Relaxed surfaces of Mn2B (I4/mcm)

Miller indices refer to the conventional cell with roughly a = 5.1 Å, c = 4.2 Å. A slab's termination, or an adsorbate's site, needn't be the most stable one. Unless it was free, the lattice is the bulk crystal's, which may come from another functional.

A (101) slab with Mn2 beyond the crystal's formula (16 B and 34 Mn atoms, net moment 0.6 μB), relaxed in r2SCAN:
50
Lattice="4.2092 0 0 -2.1247 8.0197 0 0 0 28.3639" pbc="T T F"
Mn -0.379 7.972 7.078
Mn 0.445 1.838 8.132
Mn -0.567 5.722 8.123
B 2.554 1.295 8.625
Mn 2.618 3.45 8.604
B 1.487 5.347 8.597
Mn 1.582 7.38 8.701
Mn 0.513 3.93 9.814
Mn -0.578 7.909 9.857
B 0.549 6.066 10.022
B 1.574 2.055 10.056
Mn 3.662 1.525 10.417
Mn 2.623 5.571 10.416
Mn 2.584 3.466 11.453
Mn 1.522 7.475 11.475
B 0.465 2.944 11.773
B -0.606 6.967 11.828
Mn 1.579 1.078 12.018
Mn 0.507 5.087 12.005
Mn 3.609 1.597 13.084
Mn 2.544 5.6 13.086
B -0.562 3.75 13.345
B -1.619 7.761 13.358
Mn 1.531 3.211 13.646
Mn 0.476 7.225 13.668
Mn 1.532 1.137 14.722
Mn 0.469 5.139 14.712
B 3.631 0.598 15.021
B 2.563 4.598 15.004
Mn -0.547 2.74 15.279
Mn -1.606 6.754 15.283
Mn 1.482 3.275 16.346
Mn 0.427 7.286 16.356
B 2.593 1.414 16.605
B 1.519 5.417 16.609
Mn 0.482 0.875 16.912
Mn -0.587 4.88 16.893
Mn -0.593 2.814 17.946
Mn -1.665 6.796 17.932
B 1.498 2.291 18.292
B 0.436 6.259 18.281
Mn 2.553 0.379 18.55
Mn 1.534 4.435 18.564
Mn 0.452 0.871 19.718
B 0.498 3.011 19.748
Mn -0.62 4.954 19.698
B -0.505 6.991 19.743
Mn 2.612 2.49 20.218
Mn 1.54 6.591 20.188
Mn 1.282 4.361 21.317

A (101) slab with Mn2 beyond the crystal's formula (14 B and 30 Mn atoms, net moment 8.2 μB), relaxed in r2SCAN:
44
Lattice="4.1482 0 0 -1.9923 8.1377 0 0 0 26.2488" pbc="T T F"
Mn 2.55 3.222 7.009
Mn 0.469 1.486 7.505
B 0.483 3.657 7.507
Mn 1.46 5.673 7.577
Mn 2.518 0.957 8.744
Mn -0.6 4.99 8.754
B -0.538 2.867 9.022
B 0.466 6.86 9.171
Mn 1.533 3.417 9.346
Mn -1.597 7.473 9.3
Mn 0.433 1.475 10.368
Mn 1.537 5.506 10.423
B -0.519 6.107 10.628
B 2.487 1.994 10.708
Mn -0.567 3.946 10.99
Mn 0.502 7.968 10.972
Mn 1.46 3.373 12.038
Mn -1.613 7.503 12.05
B 1.474 1.225 12.295
B 2.518 5.28 12.359
Mn 3.538 1.807 12.588
Mn 0.442 5.883 12.583
Mn -0.609 3.898 13.648
Mn 0.476 7.987 13.668
B 0.396 0.424 13.926
B 1.461 4.479 13.952
Mn 1.453 2.313 14.207
Mn 2.525 6.361 14.223
Mn 3.461 1.796 15.285
Mn 0.39 5.856 15.294
B 0.381 3.689 15.548
B 1.443 7.706 15.614
Mn 1.354 0.193 15.837
Mn 2.454 4.233 15.881
Mn 1.384 2.283 16.914
Mn 2.464 6.374 16.957
B 0.449 6.96 17.103
B 3.442 2.839 17.253
Mn 3.484 0.65 17.455
Mn 0.369 4.783 17.497
Mn 1.396 0.036 18.662
B 2.488 2.052 18.696
Mn 2.419 4.235 18.708
Mn 0.374 2.462 19.236

A (101) slab with Mn2 beyond the crystal's formula (6 B and 14 Mn atoms), relaxed in r2SCAN:
20
Lattice="4.1482 0 0 1.078 4.0688 0 0 0 25.0928" pbc="T T F"
Mn 1.234 3.451 6.699
Mn 4.078 1.639 7.896
B 2.031 2.092 8.386
Mn 3.095 4.062 8.417
Mn 0.976 3.547 9.606
B 1.033 1.374 9.843
Mn 3.083 1.965 10.183
Mn 3.062 4.053 11.22
B 4.05 0.551 11.517
Mn 0.981 2.444 11.794
Mn 2.992 1.927 12.856
B 4.072 3.82 13.133
Mn 0.911 0.318 13.43
Mn 0.89 2.406 14.467
B 2.94 2.997 14.807
Mn 2.997 0.824 15.044
Mn 0.878 0.309 16.232
B 1.942 2.279 16.264
Mn 4.043 2.732 16.754
Mn 2.739 0.92 17.951

A (101) slab with Mn6 beyond the crystal's formula (12 B and 30 Mn atoms), relaxed in r2SCAN:
42
Lattice="5.0972 0 0 -0.1 6.6226 0 0 0 26.2488" pbc="T T F"
Mn 3.721 6.075 6.862
Mn 4.168 2.124 7.313
Mn 1.157 5.635 7.363
Mn 2.168 1.021 8.482
Mn 4.658 4.246 8.604
B 2.937 5.664 8.918
B 0.44 2.331 9.029
Mn 2.178 3.607 8.969
Mn 4.746 0.284 9.092
Mn 1.226 5.619 10.135
Mn 3.81 2.305 10.202
B 3.044 0.275 10.383
B 0.435 3.592 10.461
Mn 1.331 1.612 10.774
Mn 3.809 4.964 10.774
Mn 4.772 0.351 11.824
Mn 2.179 3.665 11.808
B 3.051 1.702 12.149
B 0.451 4.988 12.103
Mn 4.776 2.987 12.377
Mn 2.161 6.299 12.357
Mn 1.319 1.703 13.442
Mn 3.835 5.013 13.462
B 3.044 2.988 13.671
B 0.447 6.324 13.717
Mn 3.916 1.025 14.011
Mn 1.323 4.339 13.996
Mn 4.765 3.078 15.045
Mn 2.186 6.349 15.045
B 0.564 1.098 15.359
B 3.051 4.415 15.437
Mn 2.285 2.385 15.618
Mn 4.768 5.693 15.684
Mn 1.349 4.406 16.728
B 0.558 2.359 16.79
Mn 3.917 1.083 16.851
B 3.057 5.648 16.902
Mn 1.438 0.444 17.216
Mn 3.927 3.669 17.337
Mn 1.926 2.567 18.507
Mn 4.839 5.676 18.457
Mn 2.275 5.237 18.958

A (101) slab with Mn10 beyond the crystal's formula (12 B and 34 Mn atoms, net moment 1.7 μB), relaxed in r2SCAN:
46
Lattice="5.0972 0 0 -0.1 6.6226 0 0 0 28.3639" pbc="T T F"
Mn 2.242 5.529 6.952
Mn 4.71 4.245 7.769
Mn 2.209 1.207 7.863
Mn 4.708 0.32 8.231
Mn 2.123 3.521 8.505
Mn 3.953 2.334 9.62
Mn 1.311 5.677 9.552
B 3.081 0.426 9.938
B 0.471 3.741 9.986
Mn 3.797 5.029 10.092
Mn 1.309 1.702 10.163
Mn 4.79 0.377 11.262
Mn 2.205 3.697 11.273
B 3.039 1.672 11.513
B 0.431 4.978 11.477
Mn 4.74 2.991 11.819
Mn 2.132 6.304 11.785
Mn 3.821 5.042 12.847
Mn 1.33 1.731 12.864
B 3.042 3.057 13.18
B 0.44 6.366 13.157
Mn 3.903 1.056 13.436
Mn 1.298 4.367 13.421
Mn 4.783 3.068 14.508
Mn 2.177 6.386 14.483
B 3.036 4.379 14.748
B 0.54 1.062 14.771
Mn 2.246 2.39 15.082
Mn 4.747 5.699 15.06
Mn 3.936 1.128 16.138
Mn 1.345 4.461 16.091
B 3.045 5.765 16.405
B 0.547 2.464 16.484
Mn 1.412 0.43 16.668
Mn 3.879 3.731 16.659
Mn 4.798 5.746 17.744
Mn 2.266 2.426 17.85
B 0.51 3.712 17.946
B 3.136 0.385 17.962
Mn 2.18 5.078 18.282
Mn 4.798 1.737 18.437
Mn 3.915 3.925 19.384
Mn 1.482 0.485 19.543
Mn 3.848 6.231 20.013
Mn 1.22 3.291 20.123
Mn 3.41 1.906 20.748

A (101) slab with Mn8 beyond the crystal's formula (14 B and 36 Mn atoms), relaxed in r2SCAN:
50
Lattice="4.1482 0 0 -1.9923 8.1377 0 0 0 28.3639" pbc="T T F"
Mn 0.917 5.73 6.784
Mn -0.717 2.928 7.046
Mn 1.8 1.097 7.807
Mn -1.146 5.262 7.954
B -0.087 7.032 8.366
Mn 1.134 3.609 8.494
Mn 1.964 7.681 8.482
Mn -0.166 1.718 9.544
Mn 1.004 5.703 9.612
B 1.899 2.148 9.912
B -1.067 6.313 9.871
Mn 1.95 0.025 10.146
Mn 3.068 4.131 10.142
Mn 0.936 3.573 11.221
Mn 1.985 7.718 11.251
B 0.954 1.432 11.438
B 2.007 5.491 11.505
Mn 3.017 2.002 11.782
Mn -0.076 6.089 11.779
Mn 1.931 0.045 12.843
Mn 3.013 4.114 12.835
B 0.932 4.686 13.134
B 3.99 0.611 13.155
Mn 0.93 2.527 13.406
Mn 2.003 6.545 13.394
Mn 2.944 1.986 14.476
Mn -0.122 6.106 14.488
B -0.116 3.902 14.727
B 0.95 7.964 14.748
Mn 0.861 0.398 15.047
Mn 1.942 4.467 15.039
Mn 0.857 2.51 16.1
Mn 1.956 6.561 16.103
B 2.919 3.08 16.444
B -0.127 7.159 16.378
Mn -0.104 4.932 16.631
Mn 2.938 0.94 16.661
Mn 0.805 0.382 17.74
Mn 1.924 4.488 17.737
B 1.975 2.364 17.97
B -1.199 6.338 18.01
Mn -0.108 2.795 18.339
Mn 0.878 6.947 18.271
Mn 2.739 0.904 19.388
Mn -0.082 4.97 19.401
B 1.968 5.619 19.518
Mn -1.121 7.388 19.928
Mn 2.073 3.415 20.075
Mn 0.444 1.582 20.836
Mn 0.965 6.924 21.099

A (101) slab with Mn6 beyond the crystal's formula (6 B and 18 Mn atoms), relaxed in r2SCAN:
24
Lattice="4.1482 0 0 1.078 4.0688 0 0 0 28.3639" pbc="T T F"
Mn 3.63 2.711 6.975
Mn 1.964 1.174 7.867
Mn 1.086 3.611 8.497
Mn 4.119 1.682 9.559
B 2.013 2.171 9.963
Mn 2.041 0.018 10.088
Mn 0.975 3.581 11.246
B 0.998 1.419 11.425
Mn 3.069 1.979 11.797
Mn 1.965 0.025 12.839
B 4.018 0.57 13.171
Mn 0.962 2.477 13.418
Mn 2.975 1.963 14.477
B 4.068 3.871 14.723
Mn 0.894 0.346 15.055
Mn 0.868 2.461 16.097
B 2.939 3.021 16.47
Mn 2.963 0.859 16.648
Mn 0.818 0.353 17.807
B 1.925 2.269 17.931
Mn 3.966 2.758 18.336
Mn 2.851 0.829 19.398
Mn 1.973 3.266 20.027
Mn 4.453 1.731 20.92

A (101) slab with Mn14 beyond the crystal's formula (10 B and 34 Mn atoms), relaxed in r2SCAN:
44
Lattice="4.1482 0 0 -1.9923 8.1377 0 0 0 28.3639" pbc="T T F"
Mn -0.445 2.644 7.116
Mn 1.783 1.136 7.833
Mn 1.836 7.808 8.093
Mn -0.552 5.837 8.205
Mn 1.458 3.694 8.498
Mn -0.106 1.702 9.538
Mn 1.411 5.825 9.713
B 1.995 2.087 9.948
Mn -0.016 7.989 10.046
Mn -0.857 4.144 10.198
Mn 1.11 3.508 11.248
Mn 2.087 7.63 11.289
B 1.067 1.373 11.417
B 2.119 5.378 11.677
Mn 3.138 1.933 11.825
Mn 0.038 5.985 11.808
Mn 3.144 4.004 12.913
Mn 0.025 8.131 12.862
B 1.082 4.633 13.136
B -0.067 0.552 13.185
Mn 1.051 2.484 13.444
Mn 2.119 6.507 13.463
Mn 3.058 1.89 14.53
Mn -0.002 6.005 14.511
B 0.028 3.822 14.789
B 1.035 7.878 14.838
Mn 0.966 0.37 15.061
Mn 2.092 4.38 15.112
Mn 0.972 2.441 16.149
Mn 2.08 6.527 16.166
B -0.002 7.134 16.297
B 3.043 3.001 16.557
Mn 3 0.866 16.726
Mn 0.03 4.882 16.685
Mn 0.819 0.23 17.776
Mn 2.133 4.523 17.928
B 2.115 2.287 18.026
Mn 0.706 6.687 18.261
Mn 0.067 2.672 18.436
Mn 2.652 0.68 19.476
Mn -1.48 6.674 19.769
Mn 0.281 4.703 19.881
Mn 2.327 3.239 20.141
Mn 0.407 1.732 20.858

A (101) slab with Mn4 beyond the crystal's formula (6 B and 16 Mn atoms, net moment 4.1 μB), relaxed in r2SCAN:
22
Lattice="4.1482 0 0 1.078 4.0688 0 0 0 26.2323" pbc="T T F"
Mn 2.052 1.093 6.723
Mn 1.071 3.562 7.304
Mn 4.084 1.709 8.51
B 1.99 2.216 8.89
Mn 2.015 0.033 9.045
Mn 0.972 3.601 10.198
B 1.005 1.425 10.424
Mn 3.079 1.989 10.731
Mn 1.984 0.028 11.78
B 4.047 0.595 12.092
Mn 0.974 2.486 12.358
Mn 2.984 1.972 13.423
B 4.068 3.864 13.683
Mn 0.908 0.36 14.003
Mn 0.884 2.455 15.029
B 2.959 3.038 15.391
Mn 2.991 0.869 15.587
Mn 0.874 0.383 16.794
B 1.933 2.308 16.836
Mn 3.967 2.784 17.302
Mn 2.948 0.878 18.415
Mn 1.768 3.119 19.016

A (101) slab with Mn10 beyond the crystal's formula (10 B and 30 Mn atoms, net moment 4.3 μB), relaxed in r2SCAN:
40
Lattice="5.0972 0 0 -0.1 6.6226 0 0 0 26.2488" pbc="T T F"
Mn 3.706 6.04 7.067
Mn 1.161 5.776 7.363
Mn 4.952 1.983 7.55
Mn 2.335 1.092 8.398
Mn 4.703 4.294 8.566
Mn 2.121 3.607 8.881
B 2.899 5.656 8.913
Mn 4.742 0.21 9.157
Mn 3.909 2.308 10.179
Mn 1.24 5.676 10.155
B 3.042 0.297 10.39
B 0.456 3.726 10.52
Mn 1.317 1.677 10.669
Mn 3.786 4.967 10.765
Mn 4.781 0.356 11.806
Mn 2.17 3.692 11.81
B 3.036 1.71 12.13
B 0.445 4.976 12.059
Mn 4.762 2.976 12.379
Mn 2.152 6.322 12.356
Mn 1.314 1.748 13.412
Mn 3.819 5.011 13.438
B 3.04 3.008 13.662
B 0.436 6.366 13.733
Mn 3.907 1.032 13.98
Mn 1.29 4.352 13.989
Mn 2.189 6.36 15.008
Mn 4.755 3.048 15.125
B 0.526 0.999 15.267
B 3.033 4.431 15.406
Mn 2.167 2.41 15.621
Mn 4.736 5.666 15.646
Mn 1.345 4.514 16.652
Mn 3.937 1.11 16.839
B 3.052 5.69 16.88
Mn 1.369 0.422 17.195
Mn 3.811 3.644 17.353
Mn 1.012 2.638 18.257
Mn 4.742 5.656 18.44
Mn 2.152 5.16 18.934

A (101) slab with Mn14 beyond the crystal's formula (10 B and 34 Mn atoms, net moment 4.8 μB), relaxed in r2SCAN:
44
Lattice="5.0972 0 0 -0.1 6.6226 0 0 0 28.3639" pbc="T T F"
Mn 2.789 5.536 7.213
Mn 2.132 1.186 7.835
Mn 4.865 3.793 7.994
Mn 4.644 0.401 8.378
Mn 2.193 3.49 8.412
Mn 1.195 5.648 9.466
Mn 3.667 2.274 9.614
B 2.932 0.375 9.917
Mn 3.743 4.93 10.042
Mn 1.151 1.7 10.121
Mn 4.634 0.366 11.211
Mn 2.008 3.71 11.168
B 2.9 1.646 11.453
B 0.31 5.052 11.528
Mn 4.585 2.998 11.731
Mn 2.047 6.288 11.757
Mn 1.209 1.713 12.83
Mn 3.676 5.013 12.815
B 2.884 3.06 13.132
B 0.309 6.317 13.056
Mn 3.789 1.043 13.397
Mn 1.172 4.348 13.416
Mn 4.626 3.082 14.463
Mn 2.029 6.37 14.46
B 0.402 1.1 14.781
B 2.899 4.382 14.76
Mn 2.13 2.374 15.026
Mn 4.599 5.691 15.022
Mn 3.754 1.145 16.046
Mn 1.232 4.407 16.14
B 0.401 2.373 16.276
B 2.923 5.769 16.401
Mn 1.271 0.404 16.634
Mn 3.805 3.738 16.672
Mn 2.01 2.436 17.714
Mn 4.679 5.836 17.682
B 2.996 0.385 17.868
Mn 4.563 1.831 18.297
Mn 2.333 4.966 18.424
Mn 0.147 4.061 19.152
Mn 1.467 0.492 19.51
Mn 3.859 6.592 20.031
Mn 2.724 2.944 20.114
Mn 0.114 2.31 20.995

A (101) slab with Mn16 beyond the crystal's formula (10 B and 36 Mn atoms, net moment 2.3 μB), relaxed in r2SCAN:
46
Lattice="4.2092 0 0 -2.1247 8.0197 0 0 0 28.3639" pbc="T T F"
Mn 1.696 0.256 6.744
Mn 1.446 5.531 6.895
Mn 0.839 2.421 7.819
Mn -0.561 6.213 8.013
Mn 2.883 3.847 8.297
Mn 1.569 7.947 8.395
Mn 1.595 0.353 9.583
Mn 0.659 4.448 9.61
B 0.491 6.62 9.946
Mn -0.454 2.035 10.1
Mn 2.602 6.044 10.16
Mn 2.661 3.936 11.232
Mn 1.582 7.966 11.224
B -0.492 7.382 11.459
B 0.54 3.463 11.578
Mn 1.607 1.545 11.747
Mn 0.6 5.56 11.826
Mn -0.539 2.073 12.849
Mn -1.599 6.118 12.855
B -0.488 4.247 13.143
B 0.506 0.248 13.183
Mn 1.621 3.708 13.436
Mn 0.516 7.715 13.425
Mn 1.576 1.614 14.496
Mn 0.543 5.629 14.508
B 3.691 1.077 14.794
B 2.675 5.068 14.751
Mn -0.494 3.233 15.064
Mn -1.55 7.224 15.086
Mn 0.473 7.779 16.116
Mn 1.561 3.775 16.18
B 2.674 1.87 16.376
B 1.543 5.955 16.477
Mn 0.592 1.371 16.708
Mn -0.542 5.348 16.687
Mn -0.615 3.247 17.826
Mn -1.581 7.28 17.803
B 0.544 6.719 17.937
Mn 1.515 4.939 18.334
Mn 2.662 0.822 18.404
Mn 0.628 1.539 19.441
Mn -0.651 5.481 19.437
Mn 1.434 7.051 20.007
Mn 2.777 2.99 20.195
Mn 0.967 4.571 20.94
Mn -0.655 7.793 21.122

A (101) slab with Mn16 beyond the crystal's formula (10 B and 36 Mn atoms, net moment 5.9 μB), relaxed in r2SCAN:
46
Lattice="5.0972 0 0 -0.1 6.6226 0 0 0 28.3639" pbc="T T F"
Mn 4.661 1.96 6.957
Mn 2.883 5.624 6.982
Mn -0.005 4.382 7.731
Mn 2.114 1.084 7.905
Mn 2.427 3.472 8.226
Mn 4.641 0.193 8.594
Mn 1.407 5.626 9.511
Mn 4.013 2.325 9.594
B 3.113 0.398 10.012
Mn 3.954 4.904 10.131
Mn 1.344 1.698 10.177
Mn 2.205 3.665 11.224
Mn 4.849 0.367 11.281
B 3.103 1.649 11.544
B 0.489 5.014 11.59
Mn 4.764 2.967 11.836
Mn 2.241 6.268 11.819
Mn 1.404 1.701 12.881
Mn 3.868 5.03 12.869
B 0.506 6.295 13.124
B 3.103 3.017 13.162
Mn 1.375 4.313 13.431
Mn 3.975 1.024 13.458
Mn 4.836 3.057 14.508
Mn 2.21 6.346 14.507
B 0.601 1.073 14.844
B 3.117 4.324 14.763
Mn 2.314 2.374 15.097
Mn 4.778 5.668 15.085
Mn 3.954 1.124 16.119
Mn 1.424 4.393 16.217
B 0.578 2.326 16.376
B 3.12 5.761 16.487
Mn 1.471 0.391 16.68
Mn 3.984 3.683 16.765
Mn 4.876 5.79 17.746
Mn 2.196 2.423 17.811
B 3.193 0.365 17.941
Mn 4.733 1.71 18.404
Mn 2.461 5.063 18.396
Mn 0.398 3.913 19.124
Mn 1.542 0.498 19.37
Mn 3.066 3.167 20.108
Mn 3.987 6.318 20.135
Mn 0.605 2.136 20.985
Mn 1.398 5.24 20.985

A (211) slab (8 B and 16 Mn atoms, net moment 3.9 μB), relaxed in RPBE:
24
Lattice="4.162 0 0 -0.9795 6.5385 0 0 0 21.3199" pbc="T T F"
B 1.659 4.29 7.245
Mn 0.555 0.87 7.32
Mn -0.445 4.713 7.642
Mn 2.703 2.502 7.747
B 0.654 2.943 7.731
Mn 1.625 6.32 7.94
B 3.577 1.172 9.248
Mn 1.595 4.241 9.366
Mn 1.503 1.637 9.643
Mn -0.474 5.901 9.622
Mn 3.663 3.261 9.972
B 1.594 6.301 10.126
B 0.527 4.752 11.192
Mn 3.596 1.234 11.364
Mn 1.59 2.871 11.682
Mn 2.598 5.138 11.704
Mn 1.482 0.26 11.943
B -0.47 3.333 12.094
Mn 0.5 4.788 13.374
B 2.443 1.559 13.477
Mn 2.569 6.348 13.646
Mn 0.383 2.091 13.687
Mn 2.538 3.672 13.986
B 1.455 0.238 14.059

A (211) slab with O added as an adsorbate (16 B, 32 Mn and 1 O atoms, net moment 6.1 μB), relaxed in RPBE with the first 24 atoms held:
49
Lattice="3.1825 6.5385 0 -5.1415 6.5385 0 0 0 21.3199" pbc="T T F"
B -2.503 4.29 5.995
B 1.659 4.29 5.995
Mn -4.586 7.409 6.07
Mn -0.424 7.409 6.07
Mn -0.445 4.713 6.392
Mn -1.425 11.252 6.392
Mn -1.459 2.502 6.497
B 0.654 2.943 6.481
Mn -2.438 9.041 6.497
B -0.326 9.482 6.481
Mn -2.537 6.32 6.69
Mn 1.625 6.32 6.69
B -0.585 1.172 7.998
B -1.565 7.71 7.998
Mn -2.567 4.241 8.116
Mn 1.595 4.241 8.116
Mn -4.635 5.901 8.372
Mn -0.474 5.901 8.372
Mn -3.639 8.176 8.393
Mn 0.523 8.176 8.393
Mn -0.499 3.261 8.722
Mn -1.479 9.799 8.722
B -2.568 6.301 8.876
B 1.594 6.301 8.876
B -3.637 4.757 9.94
B 0.519 4.742 9.959
Mn -0.55 1.235 10.1
Mn -1.547 7.775 10.129
Mn 0.631 9.387 10.391
Mn -1.566 5.12 10.46
Mn -3.58 9.423 10.45
Mn -2.547 11.669 10.455
Mn -3.666 6.809 10.684
Mn 0.512 6.778 10.685
B -1.464 9.854 10.811
B -0.505 3.316 10.901
Mn -3.673 4.787 12.088
B 1.497 8.14 12.085
Mn 0.495 4.788 12.161
B -2.684 8.124 12.166
Mn -1.552 6.372 12.42
Mn 2.569 6.38 12.375
Mn -0.576 8.639 12.382
Mn 0.416 2.102 12.481
B -3.671 6.787 12.782
B 0.516 6.834 12.784
Mn -2.539 10.218 12.837
Mn -1.685 3.635 12.851
O -0.425 10.098 13.579

A (211) slab with CO added as an adsorbate (16 B, 1 C, 32 Mn and 1 O atoms, net moment 4.8 μB), relaxed in RPBE with the first 24 atoms held:
50
Lattice="3.1825 6.5385 0 -5.1415 6.5385 0 0 0 21.3199" pbc="T T F"
B -2.503 4.29 5.995
B 1.659 4.29 5.995
Mn -4.586 7.409 6.07
Mn -0.424 7.409 6.07
Mn -0.445 4.713 6.392
Mn -1.425 11.252 6.392
Mn -1.459 2.502 6.497
B 0.654 2.943 6.481
Mn -2.438 9.041 6.497
B -0.326 9.482 6.481
Mn -2.537 6.32 6.69
Mn 1.625 6.32 6.69
B -0.585 1.172 7.998
B -1.565 7.71 7.998
Mn -2.567 4.241 8.116
Mn 1.595 4.241 8.116
Mn -4.635 5.901 8.372
Mn -0.474 5.901 8.372
Mn -3.639 8.176 8.393
Mn 0.523 8.176 8.393
Mn -0.499 3.261 8.722
Mn -1.479 9.799 8.722
B -2.568 6.301 8.876
B 1.594 6.301 8.876
B 0.527 4.746 9.946
B -3.638 4.753 9.946
Mn -0.574 1.237 10.116
Mn -1.541 7.773 10.106
Mn -1.569 5.129 10.447
Mn -3.542 9.405 10.419
Mn 0.598 9.418 10.429
Mn -2.544 11.668 10.45
Mn -3.661 6.802 10.699
Mn 0.501 6.785 10.696
B -0.467 3.314 10.855
B -1.455 9.868 10.853
Mn -3.662 4.789 12.128
Mn 0.506 4.781 12.141
B -2.685 8.117 12.144
B 1.484 8.118 12.165
Mn 0.411 2.082 12.426
Mn -1.585 6.353 12.395
Mn 2.589 6.352 12.417
Mn -0.578 8.621 12.42
Mn -1.624 3.66 12.759
B -3.668 6.808 12.807
B 0.486 6.8 12.801
Mn -2.592 10.178 12.773
C 0.381 2.698 14.139
O 0.374 2.966 15.286

A (211) slab (10 B and 20 Mn atoms, net moment 3.5 μB), relaxed in RPBE:
30
Lattice="4.162 0 0 -0.9795 6.5385 0 0 0 23.3313" pbc="T T F"
B 1.658 4.295 7.242
Mn 0.558 0.876 7.323
Mn -0.446 4.717 7.647
Mn 2.705 2.512 7.746
B 0.655 2.948 7.72
Mn 1.629 6.322 7.932
B 3.58 1.172 9.239
Mn 1.592 4.249 9.364
Mn 1.51 1.633 9.645
Mn -0.465 5.9 9.619
Mn 3.644 3.267 9.993
B 1.598 6.308 10.134
B 0.528 4.772 11.185
Mn 3.635 1.222 11.352
Mn 1.546 2.893 11.643
Mn 2.605 5.126 11.688
Mn 1.494 0.256 11.989
B 3.621 3.254 12.164
B 2.557 1.728 13.194
Mn 0.507 4.755 13.361
Mn 0.465 2.123 13.727
Mn 2.654 6.391 13.688
Mn 2.54 3.784 13.952
B 1.574 0.32 14.104
Mn 2.541 1.77 15.382
B -0.657 5.082 15.469
Mn 0.451 3.332 15.663
Mn 1.446 5.612 15.685
Mn 0.417 0.653 16.01
B 2.522 3.762 16.068

A (211) slab with H added as an adsorbate (20 B, 1 H and 40 Mn atoms, net moment 6.2 μB), relaxed in RPBE with the first 32 atoms held:
61
Lattice="3.1825 6.5385 0 -5.1415 6.5385 0 0 0 23.3313" pbc="T T F"
B -2.504 4.295 5.992
B 1.658 4.295 5.992
Mn -4.583 7.414 6.073
Mn -0.421 7.414 6.073
Mn -0.446 4.717 6.397
Mn -1.425 11.256 6.397
Mn -1.457 2.512 6.496
B 0.655 2.948 6.47
Mn -2.437 9.05 6.496
B -0.325 9.486 6.47
Mn -2.533 6.322 6.682
Mn 1.629 6.322 6.682
B -0.582 1.172 7.989
B -1.561 7.71 7.989
Mn -2.57 4.249 8.114
Mn 1.592 4.249 8.114
Mn -4.627 5.9 8.369
Mn -0.465 5.9 8.369
Mn -3.631 8.172 8.395
Mn 0.531 8.172 8.395
Mn -0.518 3.267 8.743
Mn -1.497 9.805 8.743
B -2.564 6.308 8.884
B 1.598 6.308 8.884
B -3.634 4.772 9.935
B 0.528 4.772 9.935
Mn -0.526 1.222 10.102
Mn -1.506 7.761 10.102
Mn -1.557 5.126 10.438
Mn -3.595 9.432 10.393
Mn 0.567 9.432 10.393
Mn -2.537 11.665 10.438
Mn -3.643 6.791 10.742
Mn 0.51 6.798 10.728
B -0.538 3.257 10.908
B -1.52 9.792 10.91
B -2.589 8.267 11.949
B 1.572 8.26 11.949
Mn -3.648 4.753 12.109
Mn 0.5 4.765 12.126
Mn -1.53 6.401 12.442
Mn 2.665 6.389 12.418
Mn 0.462 2.122 12.473
Mn -0.521 8.658 12.475
Mn -1.619 3.774 12.706
Mn -2.598 10.322 12.7
B 0.592 6.854 12.834
B -3.586 6.85 12.874
Mn -2.608 8.304 14.145
Mn 1.551 8.29 14.133
B -1.628 11.642 14.17
B -0.646 5.084 14.27
Mn 0.465 3.335 14.414
Mn -2.696 5.605 14.447
Mn 1.445 5.603 14.373
Mn -0.533 9.883 14.398
B -1.634 3.747 14.816
Mn -4.73 7.178 14.769
Mn -0.556 7.199 14.766
B -2.612 10.326 14.807
H 1.684 7.029 15.406

A (211) slab with S added as an adsorbate (20 B, 40 Mn and 1 S atoms, net moment 5.6 μB), relaxed in RPBE with the first 32 atoms held:
61
Lattice="3.1825 6.5385 0 -5.1415 6.5385 0 0 0 23.3313" pbc="T T F"
B -2.504 4.295 5.992
B 1.658 4.295 5.992
Mn -4.583 7.414 6.073
Mn -0.421 7.414 6.073
Mn -0.446 4.717 6.397
Mn -1.425 11.256 6.397
Mn -1.457 2.512 6.496
B 0.655 2.948 6.47
Mn -2.437 9.05 6.496
B -0.325 9.486 6.47
Mn -2.533 6.322 6.682
Mn 1.629 6.322 6.682
B -0.582 1.172 7.989
B -1.561 7.71 7.989
Mn -2.57 4.249 8.114
Mn 1.592 4.249 8.114
Mn -4.627 5.9 8.369
Mn -0.465 5.9 8.369
Mn -3.631 8.172 8.395
Mn 0.531 8.172 8.395
Mn -0.518 3.267 8.743
Mn -1.497 9.805 8.743
B -2.564 6.308 8.884
B 1.598 6.308 8.884
B -3.634 4.772 9.935
B 0.528 4.772 9.935
Mn -0.526 1.222 10.102
Mn -1.506 7.761 10.102
Mn -1.557 5.126 10.438
Mn -3.595 9.432 10.393
Mn 0.567 9.432 10.393
Mn -2.537 11.665 10.438
Mn -3.652 6.8 10.736
Mn 0.519 6.794 10.747
B -0.538 3.252 10.909
B -1.512 9.802 10.902
B -2.595 8.256 11.958
B 1.574 8.264 11.951
Mn -3.652 4.766 12.118
Mn 0.517 4.752 12.099
Mn -1.495 6.374 12.421
Mn 2.638 6.407 12.448
Mn 0.461 2.12 12.483
Mn -0.522 8.651 12.473
Mn -1.614 3.773 12.696
Mn -2.601 10.317 12.689
B -3.573 6.845 12.852
B 0.574 6.85 12.885
B -0.638 5.11 14.134
Mn -2.606 8.318 14.117
B -1.621 11.653 14.147
Mn 1.562 8.308 14.153
Mn 0.452 3.359 14.399
Mn -2.7 5.59 14.395
Mn 1.466 5.619 14.446
Mn -0.5 9.894 14.415
B -1.609 3.794 14.806
Mn -4.698 7.191 14.816
Mn -0.564 7.169 14.797
B -2.607 10.324 14.781
S -2.602 7.109 16.058
